Relaxed structures from a DFT study of these cases:
- a 2-atom Co cluster on TiN(111), with a full layer of F in the places of the next N
- a single Co adatom on TiN(111), with a full layer of F in the places of the next N
- a 3-atom Co cluster on TiN(111), with a full layer of F in the places of the next N
- a 4-atom Co cluster on TiN(111), with a full layer of F in the places of the next N
- a 5-atom Co cluster on TiN(111), with a full layer of F in the places of the next N
- a 6-atom Co cluster on TiN(111), with a full layer of F in the places of the next N

They can include metastable forms and reference structures, such as a clean host or a free molecule. Learned potentials proposed many of the starting structures, and made any amorphous part.

A slab (Co5F12N36O12Ti48, net moment 10.4 μB), relaxed in r2SCAN+rVV10 with the first 48 atoms held:
113
Lattice="10.3475 0 0 -5.1737 8.9612 0 0 0 27.9" pbc="T T F"
O 1.725 0 2
O 6.898 0 2
O -0.862 1.494 2
O 4.311 1.494 2
O 1.725 2.987 2
O 6.898 2.987 2
O -0.862 4.481 2
O 4.311 4.481 2
O -3.449 5.974 2
O 1.725 5.974 2
O -0.862 7.468 2
O 4.311 7.468 2
Ti 3.449 0 2.95
Ti 8.623 0 2.95
Ti 0.862 1.494 2.95
Ti 6.036 1.494 2.95
Ti -1.725 2.987 2.95
Ti 3.449 2.987 2.95
Ti 0.862 4.481 2.95
Ti 6.036 4.481 2.95
Ti -1.725 5.974 2.95
Ti 3.449 5.974 2.95
Ti -4.312 7.468 2.95
Ti 0.862 7.468 2.95
N 0 0 4.17
N 5.174 0 4.17
N 2.587 1.494 4.17
N 7.761 1.494 4.17
N 0 2.987 4.17
N 5.174 2.987 4.17
N -2.587 4.481 4.17
N 2.587 4.481 4.17
N 0 5.974 4.17
N 5.174 5.974 4.17
N -2.587 7.468 4.17
N 2.587 7.468 4.17
Ti 1.725 0 5.389
Ti 6.898 0 5.389
Ti -0.862 1.494 5.389
Ti 4.311 1.494 5.389
Ti 1.725 2.987 5.389
Ti 6.898 2.987 5.389
Ti -0.862 4.481 5.389
Ti 4.311 4.481 5.389
Ti -3.449 5.974 5.389
Ti 1.725 5.974 5.389
Ti -0.862 7.468 5.389
Ti 4.311 7.468 5.389
N 3.453 0 6.622
N 8.622 0.002 6.636
N 0.859 1.499 6.626
N 6.036 1.491 6.625
N -1.721 2.987 6.628
N 3.45 2.987 6.635
N 0.859 4.475 6.626
N 6.036 4.484 6.625
N -1.726 5.973 6.635
N 3.452 5.974 6.622
N 0.86 7.469 6.624
N 6.034 7.467 6.624
Ti 0.009 0.004 7.875
Ti 5.176 0 7.868
Ti 2.582 1.484 7.869
Ti 7.756 1.506 7.877
Ti -0.005 2.989 7.876
Ti 5.187 2.986 7.872
Ti 2.581 4.49 7.87
Ti 7.757 4.469 7.876
Ti 0.009 5.968 7.873
Ti 5.176 5.978 7.866
Ti -2.594 7.477 7.869
Ti 2.581 7.459 7.868
N 6.895 2.987 9.026
N 1.729 5.982 9.012
N -3.445 8.953 9.014
N 6.884 -0.001 9.106
N -0.861 1.514 9.132
N 4.32 1.483 9.098
N 1.707 2.988 9.107
N -0.86 4.462 9.126
N 4.32 4.492 9.101
N 6.885 5.975 9.104
N -0.854 7.485 9.099
N 4.321 7.451 9.095
Ti 3.384 0.009 10.179
Ti 0.915 1.42 10.171
Ti 6.05 1.544 10.174
Ti 3.447 2.983 10.168
Ti 8.545 2.993 10.191
Ti 6.054 4.43 10.175
Ti 0.91 4.556 10.166
Ti -1.721 5.995 10.161
Ti 3.384 5.975 10.178
Ti 0.896 7.412 10.18
Ti -4.282 7.522 10.178
Ti 3.454 8.933 10.161
F 5.175 0.002 11.37
F 0.078 2.99 11.447
F 5.174 5.974 11.37
F 10.321 0.005 11.466
F 2.594 1.515 11.467
F 5.139 2.987 11.46
F 2.592 4.462 11.462
F -0.027 5.964 11.471
F -2.574 7.451 11.462
F 2.599 7.488 11.468
F 7.733 1.371 11.554
F -2.623 4.617 11.552
Co -0.522 3.068 13.451
Co 7.849 1.833 13.561
Co 7.76 4.207 13.6
Co 6.342 2.982 14.855
Co 8.621 2.983 15.368

A slab (Co5F12N36O12Ti48, net moment 7.2 μB), relaxed in r2SCAN+rVV10 with the first 48 atoms held:
113
Lattice="10.3475 0 0 -5.1737 8.9612 0 0 0 27.9" pbc="T T F"
O 1.725 0 2
O 6.898 0 2
O -0.862 1.494 2
O 4.311 1.494 2
O 1.725 2.987 2
O 6.898 2.987 2
O -0.862 4.481 2
O 4.311 4.481 2
O -3.449 5.974 2
O 1.725 5.974 2
O -0.862 7.468 2
O 4.311 7.468 2
Ti 3.449 0 2.95
Ti 8.623 0 2.95
Ti 0.862 1.494 2.95
Ti 6.036 1.494 2.95
Ti -1.725 2.987 2.95
Ti 3.449 2.987 2.95
Ti 0.862 4.481 2.95
Ti 6.036 4.481 2.95
Ti -1.725 5.974 2.95
Ti 3.449 5.974 2.95
Ti -4.312 7.468 2.95
Ti 0.862 7.468 2.95
N 0 0 4.17
N 5.174 0 4.17
N 2.587 1.494 4.17
N 7.761 1.494 4.17
N 0 2.987 4.17
N 5.174 2.987 4.17
N -2.587 4.481 4.17
N 2.587 4.481 4.17
N 0 5.974 4.17
N 5.174 5.974 4.17
N -2.587 7.468 4.17
N 2.587 7.468 4.17
Ti 1.725 0 5.389
Ti 6.898 0 5.389
Ti -0.862 1.494 5.389
Ti 4.311 1.494 5.389
Ti 1.725 2.987 5.389
Ti 6.898 2.987 5.389
Ti -0.862 4.481 5.389
Ti 4.311 4.481 5.389
Ti -3.449 5.974 5.389
Ti 1.725 5.974 5.389
Ti -0.862 7.468 5.389
Ti 4.311 7.468 5.389
N 8.616 0.007 6.619
N 0.866 1.488 6.628
N 6.027 1.499 6.609
N -1.715 2.991 6.617
N 3.453 2.982 6.628
N 0.871 4.466 6.612
N 6.034 4.49 6.619
N -1.72 5.983 6.614
N 3.441 5.968 6.617
N -4.312 7.479 6.609
N 0.852 7.468 6.614
N -1.722 8.957 6.619
Ti 2.589 1.49 7.84
Ti 7.734 1.52 7.838
Ti -2.58 4.487 7.833
Ti 0.022 5.936 7.843
Ti 5.164 6.011 7.838
Ti 2.577 7.465 7.833
Ti 5.196 0.023 7.856
Ti 0.021 2.985 7.871
Ti 5.201 2.992 7.862
Ti 2.578 4.462 7.871
Ti -2.617 7.46 7.856
Ti 5.156 8.94 7.862
N -0.856 7.458 9.018
N 6.881 0.029 9.087
N -0.819 1.495 9.067
N 4.337 1.502 9.08
N 6.854 2.931 9.085
N 1.701 3.028 9.135
N 4.289 4.444 9.067
N -0.835 4.487 9.073
N -3.466 6.004 9.087
N 1.706 5.954 9.073
N 4.383 7.478 9.084
N -3.469 8.944 9.081
Ti 8.584 3.018 10.084
Ti 6.056 4.481 10.099
Ti 3.442 6.024 10.084
Ti 3.439 8.945 10.099
Ti -1.697 6.001 10.192
Ti 0.826 7.457 10.192
Ti -1.707 8.932 10.159
Ti 1.001 1.494 10.275
Ti 3.38 2.868 10.274
Ti 5.95 1.404 10.432
Ti 0.804 4.582 10.395
Ti -4.19 7.497 10.432
F 7.95 1.514 11.283
F -0.176 2.887 11.296
F 2.762 4.584 11.296
F 5.062 5.82 11.283
F 10.218 0.129 11.356
F 5.126 3.164 11.356
F 7.715 4.413 11.382
F 2.669 7.474 11.382
F 2.069 2.391 11.91
Co -0.257 6.422 12.097
Co -2.255 7.49 12.116
Co -0.184 8.687 12.115
F 0.634 4.875 12.417
Co 2.978 0.817 12.474
F 6.007 1.206 12.458
F -4.046 7.349 12.458
Co -1.179 8.02 14.086

A slab (Co5F12N36O12Ti48, net moment 11.4 μB), relaxed in RPBE with the first 48 atoms held:
113
Lattice="10.3475 0 0 -5.1737 8.9612 0 0 0 27.9" pbc="T T F"
O 1.725 0 2
O 6.898 0 2
O -0.862 1.494 2
O 4.311 1.494 2
O 1.725 2.987 2
O 6.898 2.987 2
O -0.862 4.481 2
O 4.311 4.481 2
O -3.449 5.974 2
O 1.725 5.974 2
O -0.862 7.468 2
O 4.311 7.468 2
Ti 3.449 0 2.95
Ti 8.623 0 2.95
Ti 0.862 1.494 2.95
Ti 6.036 1.494 2.95
Ti -1.725 2.987 2.95
Ti 3.449 2.987 2.95
Ti 0.862 4.481 2.95
Ti 6.036 4.481 2.95
Ti -1.725 5.974 2.95
Ti 3.449 5.974 2.95
Ti -4.312 7.468 2.95
Ti 0.862 7.468 2.95
N 0 0 4.17
N 5.174 0 4.17
N 2.587 1.494 4.17
N 7.761 1.494 4.17
N 0 2.987 4.17
N 5.174 2.987 4.17
N -2.587 4.481 4.17
N 2.587 4.481 4.17
N 0 5.974 4.17
N 5.174 5.974 4.17
N -2.587 7.468 4.17
N 2.587 7.468 4.17
Ti 1.725 0 5.389
Ti 6.898 0 5.389
Ti -0.862 1.494 5.389
Ti 4.311 1.494 5.389
Ti 1.725 2.987 5.389
Ti 6.898 2.987 5.389
Ti -0.862 4.481 5.389
Ti 4.311 4.481 5.389
Ti -3.449 5.974 5.389
Ti 1.725 5.974 5.389
Ti -0.862 7.468 5.389
Ti 4.311 7.468 5.389
N 3.449 0.004 6.658
N 0.865 1.494 6.657
N 6.036 1.493 6.668
N -1.727 2.991 6.658
N 3.447 2.984 6.658
N 0.862 4.481 6.668
N 6.039 4.48 6.657
N -1.725 5.971 6.659
N 3.449 5.976 6.659
N -4.312 7.468 6.668
N 0.865 7.468 6.657
N 3.449 8.959 6.659
Ti -0.002 0.012 7.926
Ti 2.583 1.492 7.93
Ti 7.772 1.494 7.923
Ti -0.006 2.977 7.917
Ti 5.168 2.998 7.916
Ti 2.599 4.48 7.923
Ti 7.756 4.483 7.93
Ti -0.003 5.986 7.926
Ti 5.172 5.962 7.926
Ti -2.574 7.468 7.914
Ti 2.586 7.468 7.919
Ti -0.002 8.95 7.925
N -0.862 1.494 9.106
N 4.311 4.48 9.106
N -0.862 7.468 9.106
N 1.728 0.011 9.18
N 4.297 1.484 9.185
N 1.73 2.978 9.177
N 6.904 2.995 9.176
N -0.877 4.491 9.186
N 1.73 5.985 9.177
N 6.902 5.963 9.18
N 4.31 7.467 9.185
N 1.731 8.951 9.177
Ti 8.645 0.052 10.275
Ti 0.805 1.5 10.276
Ti 6.042 1.497 10.269
Ti 8.652 2.935 10.276
Ti 3.478 3.038 10.276
Ti 0.869 4.477 10.27
Ti 5.979 4.473 10.274
Ti 3.47 5.921 10.274
Ti -1.704 6.029 10.281
Ti -4.303 7.468 10.27
Ti 0.808 7.468 10.275
Ti -1.704 8.907 10.279
F 2.587 1.486 11.524
F -2.588 4.485 11.522
F 2.587 7.468 11.52
F 5.174 0.014 11.604
F 7.746 1.494 11.611
F 0.008 3.002 11.606
F 5.18 2.972 11.607
F 2.572 4.479 11.611
F 0.003 5.96 11.604
F 5.185 5.992 11.601
F -5.159 8.941 11.606
F -2.608 7.47 11.805
Co -2.648 7.447 13.939
Co -3.048 5.754 15.543
Co -1.068 6.702 15.546
Co -2.016 8.674 15.824
Co -3.996 7.716 15.858

A slab (Co5F12N36O12Ti48, net moment 11.4 μB), relaxed in RPBE with the first 48 atoms held:
113
Lattice="10.3475 0 0 -5.1737 8.9612 0 0 0 27.9" pbc="T T F"
O 1.725 0 2
O 6.898 0 2
O -0.862 1.494 2
O 4.311 1.494 2
O 1.725 2.987 2
O 6.898 2.987 2
O -0.862 4.481 2
O 4.311 4.481 2
O -3.449 5.974 2
O 1.725 5.974 2
O -0.862 7.468 2
O 4.311 7.468 2
Ti 3.449 0 2.95
Ti 8.623 0 2.95
Ti 0.862 1.494 2.95
Ti 6.036 1.494 2.95
Ti -1.725 2.987 2.95
Ti 3.449 2.987 2.95
Ti 0.862 4.481 2.95
Ti 6.036 4.481 2.95
Ti -1.725 5.974 2.95
Ti 3.449 5.974 2.95
Ti -4.312 7.468 2.95
Ti 0.862 7.468 2.95
N 0 0 4.17
N 5.174 0 4.17
N 2.587 1.494 4.17
N 7.761 1.494 4.17
N 0 2.987 4.17
N 5.174 2.987 4.17
N -2.587 4.481 4.17
N 2.587 4.481 4.17
N 0 5.974 4.17
N 5.174 5.974 4.17
N -2.587 7.468 4.17
N 2.587 7.468 4.17
Ti 1.725 0 5.389
Ti 6.898 0 5.389
Ti -0.862 1.494 5.389
Ti 4.311 1.494 5.389
Ti 1.725 2.987 5.389
Ti 6.898 2.987 5.389
Ti -0.862 4.481 5.389
Ti 4.311 4.481 5.389
Ti -3.449 5.974 5.389
Ti 1.725 5.974 5.389
Ti -0.862 7.468 5.389
Ti 4.311 7.468 5.389
N 3.453 0.001 6.658
N 8.624 0 6.668
N 0.861 1.497 6.659
N 6.035 1.49 6.659
N -1.721 2.987 6.658
N 3.45 2.988 6.668
N 0.862 4.478 6.659
N 6.036 4.483 6.659
N -1.724 5.974 6.668
N 3.453 5.974 6.658
N 0.862 7.471 6.659
N 6.036 7.466 6.659
Ti 0.014 0 7.923
Ti 2.582 1.483 7.917
Ti 7.756 1.505 7.917
Ti -0.002 2.99 7.93
Ti 5.187 2.987 7.923
Ti 2.584 4.492 7.926
Ti 7.759 4.468 7.926
Ti 0.014 5.973 7.915
Ti 5.174 5.974 7.92
Ti -2.588 7.479 7.926
Ti 2.584 7.457 7.925
Ti -0.002 8.96 7.929
N 1.726 0 9.105
N 6.9 2.987 9.106
N 1.726 5.974 9.104
N -0.854 1.502 9.178
N 4.319 1.485 9.178
N 1.711 2.998 9.187
N -0.856 4.47 9.181
N 4.318 4.49 9.178
N 6.896 5.974 9.183
N -0.856 7.479 9.181
N 4.319 7.457 9.177
N 1.712 8.952 9.186
Ti 3.392 0.008 10.277
Ti 8.63 0.001 10.269
Ti 0.895 1.442 10.277
Ti 6.067 1.545 10.275
Ti 3.454 2.984 10.271
Ti 8.567 2.979 10.276
Ti 6.06 4.429 10.274
Ti 0.886 4.536 10.281
Ti -1.717 5.975 10.267
Ti 3.394 5.975 10.277
Ti 0.888 7.413 10.28
Ti -4.289 7.52 10.275
F 0.003 2.994 11.523
F 5.177 5.975 11.516
F 0 8.953 11.523
F 10.336 0.001 11.609
F 2.597 1.507 11.617
F 7.773 1.482 11.603
F 5.162 2.986 11.609
F -2.572 4.501 11.605
F 2.592 4.465 11.608
F -2.571 7.448 11.608
F 2.592 7.483 11.607
F -0.042 5.984 11.792
Co -0.239 6.098 13.927
Co 1.113 4.68 15.41
Co 1.198 6.871 15.58
Co -0.991 7.401 15.642
Co -0.979 5.152 15.899

A slab (Co6F12N36O12Ti48, net moment 14.4 μB), relaxed in r2SCAN+rVV10 with the first 48 atoms held:
114
Lattice="10.3475 0 0 -5.1737 8.9612 0 0 0 27.9" pbc="T T F"
O 1.725 0 2
O 6.898 0 2
O -0.862 1.494 2
O 4.311 1.494 2
O 1.725 2.987 2
O 6.898 2.987 2
O -0.862 4.481 2
O 4.311 4.481 2
O -3.449 5.974 2
O 1.725 5.974 2
O -0.862 7.468 2
O 4.311 7.468 2
Ti 3.449 0 2.95
Ti 8.623 0 2.95
Ti 0.862 1.494 2.95
Ti 6.036 1.494 2.95
Ti -1.725 2.987 2.95
Ti 3.449 2.987 2.95
Ti 0.862 4.481 2.95
Ti 6.036 4.481 2.95
Ti -1.725 5.974 2.95
Ti 3.449 5.974 2.95
Ti -4.312 7.468 2.95
Ti 0.862 7.468 2.95
N 0 0 4.17
N 5.174 0 4.17
N 2.587 1.494 4.17
N 7.761 1.494 4.17
N 0 2.987 4.17
N 5.174 2.987 4.17
N -2.587 4.481 4.17
N 2.587 4.481 4.17
N 0 5.974 4.17
N 5.174 5.974 4.17
N -2.587 7.468 4.17
N 2.587 7.468 4.17
Ti 1.725 0 5.389
Ti 6.898 0 5.389
Ti -0.862 1.494 5.389
Ti 4.311 1.494 5.389
Ti 1.725 2.987 5.389
Ti 6.898 2.987 5.389
Ti -0.862 4.481 5.389
Ti 4.311 4.481 5.389
Ti -3.449 5.974 5.389
Ti 1.725 5.974 5.389
Ti -0.862 7.468 5.389
Ti 4.311 7.468 5.389
N 8.624 0 6.634
N 0.86 1.495 6.625
N 6.035 1.491 6.621
N -1.722 2.988 6.624
N 3.449 2.986 6.634
N 0.861 4.478 6.621
N 6.033 4.486 6.625
N -1.726 5.976 6.634
N 3.455 5.974 6.625
N 0.862 7.47 6.624
N 6.034 7.465 6.626
N -1.722 8.96 6.625
Ti 2.581 1.482 7.875
Ti 7.756 1.504 7.871
Ti -0.002 2.987 7.867
Ti 5.184 2.987 7.869
Ti 2.582 4.49 7.871
Ti 7.753 4.474 7.876
Ti 0.011 5.975 7.871
Ti 5.175 5.978 7.877
Ti -2.595 7.478 7.876
Ti 2.586 7.457 7.875
Ti -5.161 8.959 7.876
Ti 0 8.96 7.867
N 1.725 0.001 9.036
N 6.902 2.981 9.022
N 1.717 5.974 9.023
N 6.882 0.001 9.098
N -0.855 1.505 9.1
N 4.318 1.484 9.097
N 1.713 2.988 9.098
N -0.854 4.467 9.097
N 4.319 4.494 9.103
N 6.883 5.978 9.119
N -0.856 7.48 9.1
N 4.323 7.456 9.119
Ti 3.403 0.012 10.172
Ti 8.607 0.006 10.162
Ti 0.895 1.46 10.172
Ti 6.063 1.546 10.179
Ti 3.451 2.989 10.169
Ti 8.567 2.987 10.177
Ti 6.071 4.409 10.17
Ti 0.893 4.531 10.179
Ti -1.711 5.964 10.162
Ti 3.37 5.97 10.17
Ti 0.891 7.419 10.177
Ti -4.279 7.525 10.186
F 5.173 0.001 11.371
F 0.001 2.987 11.371
F 5.143 5.92 11.426
F 10.293 0.06 11.52
F 2.598 1.514 11.455
F 7.771 1.475 11.457
F 5.155 2.992 11.461
F -2.577 4.5 11.456
F 2.6 4.467 11.459
F -0.022 5.974 11.458
F -2.507 7.452 11.521
F 2.597 7.487 11.457
Co 5.311 6.202 13.608
Co -3.005 7.418 13.661
Co 5.331 8.569 13.661
Co 6.627 6.181 15.45
Co 4.628 7.325 15.45
Co -3.724 8.493 15.523

A slab (Co6F12N36O12Ti48, net moment 12.4 μB), relaxed in r2SCAN+rVV10 with the first 48 atoms held:
114
Lattice="10.3475 0 0 -5.1737 8.9612 0 0 0 27.9" pbc="T T F"
O 1.725 0 2
O 6.898 0 2
O -0.862 1.494 2
O 4.311 1.494 2
O 1.725 2.987 2
O 6.898 2.987 2
O -0.862 4.481 2
O 4.311 4.481 2
O -3.449 5.974 2
O 1.725 5.974 2
O -0.862 7.468 2
O 4.311 7.468 2
Ti 3.449 0 2.95
Ti 8.623 0 2.95
Ti 0.862 1.494 2.95
Ti 6.036 1.494 2.95
Ti -1.725 2.987 2.95
Ti 3.449 2.987 2.95
Ti 0.862 4.481 2.95
Ti 6.036 4.481 2.95
Ti -1.725 5.974 2.95
Ti 3.449 5.974 2.95
Ti -4.312 7.468 2.95
Ti 0.862 7.468 2.95
N 0 0 4.17
N 5.174 0 4.17
N 2.587 1.494 4.17
N 7.761 1.494 4.17
N 0 2.987 4.17
N 5.174 2.987 4.17
N -2.587 4.481 4.17
N 2.587 4.481 4.17
N 0 5.974 4.17
N 5.174 5.974 4.17
N -2.587 7.468 4.17
N 2.587 7.468 4.17
Ti 1.725 0 5.389
Ti 6.898 0 5.389
Ti -0.862 1.494 5.389
Ti 4.311 1.494 5.389
Ti 1.725 2.987 5.389
Ti 6.898 2.987 5.389
Ti -0.862 4.481 5.389
Ti 4.311 4.481 5.389
Ti -3.449 5.974 5.389
Ti 1.725 5.974 5.389
Ti -0.862 7.468 5.389
Ti 4.311 7.468 5.389
N 8.614 0.004 6.609
N 0.869 1.497 6.616
N 6.038 1.488 6.628
N -1.728 2.996 6.619
N 3.456 2.976 6.613
N 0.867 4.49 6.614
N 6.029 4.477 6.616
N -1.723 5.984 6.61
N 3.438 5.975 6.613
N 0.865 7.462 6.622
N 6.029 7.474 6.617
N -1.72 8.956 6.628
Ti 10.317 0.022 7.845
Ti 0.007 2.995 7.825
Ti -2.593 4.518 7.845
Ti 5.164 5.974 7.823
Ti 0.004 8.957 7.849
Ti 2.608 1.494 7.865
Ti 7.787 1.496 7.858
Ti 5.165 2.971 7.867
Ti 2.601 4.454 7.855
Ti -0.03 5.964 7.857
Ti -2.604 7.445 7.856
Ti 2.608 7.489 7.856
N 1.733 5.96 9.024
N 1.763 0.003 9.06
N 6.923 0 9.085
N 9.431 1.434 9.083
N 4.291 1.532 9.124
N 1.755 2.996 9.079
N 6.875 2.955 9.062
N -0.878 4.513 9.099
N 4.288 4.457 9.076
N -3.369 5.992 9.086
N -0.874 7.447 9.08
N 4.293 7.499 9.088
Ti 0.811 1.53 10.076
Ti -1.711 2.986 10.097
Ti 6.029 4.547 10.079
Ti 6.026 7.452 10.098
Ti 0.891 4.501 10.203
Ti 3.425 5.965 10.183
Ti 0.891 7.423 10.164
Ti 5.978 1.388 10.259
Ti -1.603 8.956 10.256
Ti 3.412 3.053 10.402
Ti -1.578 6.021 10.472
Ti 3.353 8.861 10.452
F 0.175 0.022 11.272
F 2.368 1.367 11.286
F 5.393 3.115 11.289
F 7.656 4.342 11.27
F 7.715 1.667 11.365
F -0.062 2.912 11.382
F 5.254 5.991 11.386
F -2.728 7.599 11.368
F 4.597 1 11.842
Co 2.388 4.81 12.016
Co 0.234 8.337 12.338
F 3.291 3.26 12.413
Co 0.403 6 12.412
Co 2.337 7.12 12.423
F -1.46 5.84 12.487
F 3.424 8.641 12.46
Co 1.82 5.328 14.233
Co 1.035 7.436 14.371

A slab (Co6F12N36O12Ti48, net moment 14.1 μB), relaxed in RPBE with the first 48 atoms held:
114
Lattice="10.3475 0 0 -5.1737 8.9612 0 0 0 27.9" pbc="T T F"
O 1.725 0 2
O 6.898 0 2
O -0.862 1.494 2
O 4.311 1.494 2
O 1.725 2.987 2
O 6.898 2.987 2
O -0.862 4.481 2
O 4.311 4.481 2
O -3.449 5.974 2
O 1.725 5.974 2
O -0.862 7.468 2
O 4.311 7.468 2
Ti 3.449 0 2.95
Ti 8.623 0 2.95
Ti 0.862 1.494 2.95
Ti 6.036 1.494 2.95
Ti -1.725 2.987 2.95
Ti 3.449 2.987 2.95
Ti 0.862 4.481 2.95
Ti 6.036 4.481 2.95
Ti -1.725 5.974 2.95
Ti 3.449 5.974 2.95
Ti -4.312 7.468 2.95
Ti 0.862 7.468 2.95
N 0 0 4.17
N 5.174 0 4.17
N 2.587 1.494 4.17
N 7.761 1.494 4.17
N 0 2.987 4.17
N 5.174 2.987 4.17
N -2.587 4.481 4.17
N 2.587 4.481 4.17
N 0 5.974 4.17
N 5.174 5.974 4.17
N -2.587 7.468 4.17
N 2.587 7.468 4.17
Ti 1.725 0 5.389
Ti 6.898 0 5.389
Ti -0.862 1.494 5.389
Ti 4.311 1.494 5.389
Ti 1.725 2.987 5.389
Ti 6.898 2.987 5.389
Ti -0.862 4.481 5.389
Ti 4.311 4.481 5.389
Ti -3.449 5.974 5.389
Ti 1.725 5.974 5.389
Ti -0.862 7.468 5.389
Ti 4.311 7.468 5.389
N 3.452 0 6.658
N 8.623 0 6.668
N 0.861 1.496 6.658
N 6.035 1.491 6.658
N -1.722 2.987 6.658
N 3.449 2.987 6.668
N 0.861 4.479 6.658
N 6.034 4.484 6.658
N -1.724 5.975 6.668
N 3.453 5.974 6.658
N 0.861 7.47 6.658
N 6.035 7.465 6.658
Ti 0.012 0.001 7.922
Ti 5.174 0 7.926
Ti 2.581 1.484 7.924
Ti 7.755 1.505 7.922
Ti 0 2.987 7.925
Ti 5.185 2.988 7.922
Ti 2.581 4.491 7.922
Ti 7.755 4.471 7.923
Ti 0.012 5.975 7.923
Ti 5.174 5.975 7.926
Ti -2.593 7.479 7.922
Ti 2.581 7.458 7.923
N 1.724 0 9.109
N 6.899 2.987 9.108
N 1.724 5.974 9.108
N 6.888 0.001 9.178
N -0.857 1.504 9.179
N 4.317 1.484 9.179
N 1.713 2.988 9.178
N -0.856 4.473 9.178
N 4.317 4.49 9.179
N 6.887 5.976 9.178
N -0.856 7.478 9.179
N 4.318 7.459 9.178
Ti 3.394 0.001 10.275
Ti 0.891 1.447 10.274
Ti 6.064 1.542 10.276
Ti 3.449 2.987 10.271
Ti 8.568 2.988 10.276
Ti 6.065 4.433 10.274
Ti 0.89 4.529 10.276
Ti -1.726 5.974 10.268
Ti 3.393 5.976 10.274
Ti 0.891 7.421 10.276
Ti -4.283 7.516 10.279
Ti 3.45 8.96 10.268
F 5.174 0 11.522
F 0 2.987 11.522
F 5.171 5.97 11.526
F 10.329 0.007 11.611
F 2.595 1.507 11.606
F 7.77 1.48 11.606
F 5.159 2.99 11.607
F -2.58 4.495 11.605
F 2.597 4.469 11.607
F -0.017 5.976 11.606
F -2.572 7.455 11.613
F 2.596 7.481 11.606
Co 5.32 6.21 15.144
Co -3.04 7.363 15.158
Co 5.317 8.504 15.176
Co 6.644 6.191 17.021
Co 4.658 7.33 17.041
Co -3.707 8.485 17.051
